Relaxed structures: Im-3m Nb(110) on Fd-3m Ge(110)

6 cells of Nb(110) on 2 of Ge(110), with [1-1-1] along [001]; the film is strained by −0.8% and −0.8% in the plane and +1.5% along its normal. The learned potential PET-MAD placed the film on the substrate, for up to three pairs of terminations. DFT then relaxed up to 6 Å on each side of the interface, with the rest of the substrate held and the rest of the film rigid, and the same atoms of each slab alone.

The interface (Ge44H4Nb30), relaxed in r2SCAN+rVV10:
78
Lattice="0 5.658 0 -8.0016 0 0 0 0 46.08" pbc="T T F"
H -7.991 1.942 6.619
H -3.99 1.942 6.619
H -6 5.136 6.615
H -1.999 5.136 6.615
Ge -7.998 2.852 7.861
Ge -3.997 2.852 7.861
Ge -5.997 4.229 7.861
Ge -1.997 4.229 7.861
Ge -5.998 0.001 9.832
Ge -1.997 0.001 9.832
Ge -7.998 1.418 9.832
Ge -3.997 1.418 9.832
Ge -8 2.829 11.834
Ge -3.999 2.829 11.834
Ge -5.999 4.246 11.834
Ge -1.998 4.246 11.834
Ge -6.001 0 13.835
Ge -2 0 13.835
Ge -4.001 1.415 13.835
Ge 0 1.415 13.835
Ge -4.001 2.829 15.835
Ge 0 2.829 15.835
Ge -6.001 4.244 15.835
Ge -2 4.244 15.835
Ge -6.001 0 17.836
Ge -2 0 17.836
Ge -4.001 1.415 17.836
Ge 0 1.415 17.836
Ge -4.001 2.829 19.836
Ge 0 2.829 19.836
Ge -6.001 4.244 19.836
Ge -2 4.244 19.836
Ge -6.001 0 21.836
Ge -2 0 21.836
Ge -4.001 1.415 21.836
Ge 0 1.415 21.836
Ge -3.988 2.85 23.828
Ge -0.013 2.813 23.842
Ge -6.013 4.224 23.829
Ge -1.987 4.26 23.843
Ge -5.995 0.007 25.804
Ge -4.006 1.41 25.803
Ge -7.991 1.425 25.866
Ge -2.01 5.65 25.866
Ge -7.992 2.785 27.904
Ge -2.01 4.288 27.904
Ge -4.047 2.5 27.967
Ge -5.954 4.575 27.969
Nb -4.998 0.707 30.036
Nb -2.304 2.609 30.054
Nb -7.694 4.462 30.054
Nb -7.663 1.555 30.229
Nb -4.999 3.535 30.213
Nb -2.334 5.516 30.23
Nb -0.998 3.536 32.438
Nb -0.998 0.707 32.485
Nb -3.669 1.666 32.458
Nb -6.324 2.583 32.483
Nb -3.673 4.488 32.483
Nb -6.329 5.405 32.458
Nb -4.998 0.706 34.77
Nb -7.665 1.649 34.77
Nb -2.331 2.592 34.77
Nb -4.998 3.535 34.77
Nb -7.665 4.478 34.77
Nb -2.331 5.421 34.77
Nb -1 0.707 37.143
Nb -3.668 1.65 37.143
Nb -6.335 2.593 37.143
Nb -1 3.536 37.143
Nb -3.668 4.479 37.143
Nb -6.335 5.422 37.143
Nb -5.003 0.703 39.394
Nb -7.67 1.646 39.394
Nb -2.336 2.589 39.394
Nb -5.003 3.532 39.394
Nb -7.67 4.475 39.394
Nb -2.336 5.418 39.394

The strained slab of Im-3m Nb(110) alone (Nb30), relaxed in r2SCAN+rVV10:
30
Lattice="0 5.658 0 -8.0016 0 0 0 0 22.4" pbc="T T F"
Nb -4.997 0.697 6.605
Nb -7.664 1.64 6.605
Nb -2.33 2.583 6.605
Nb -4.997 3.526 6.605
Nb -7.664 4.469 6.605
Nb -2.33 5.412 6.605
Nb -0.995 0.697 8.858
Nb -3.662 1.64 8.858
Nb -6.329 2.583 8.858
Nb -0.995 3.526 8.858
Nb -3.662 4.469 8.858
Nb -6.329 5.412 8.858
Nb -4.995 0.698 11.197
Nb -7.662 1.641 11.197
Nb -2.328 2.584 11.197
Nb -4.995 3.527 11.197
Nb -7.662 4.47 11.197
Nb -2.328 5.413 11.197
Nb -0.998 0.699 13.571
Nb -3.665 1.642 13.571
Nb -6.332 2.585 13.571
Nb -0.998 3.528 13.571
Nb -3.665 4.471 13.571
Nb -6.332 5.414 13.571
Nb -5 0.694 15.822
Nb -7.667 1.637 15.822
Nb -2.333 2.58 15.822
Nb -5 3.523 15.822
Nb -7.667 4.466 15.822
Nb -2.333 5.409 15.822
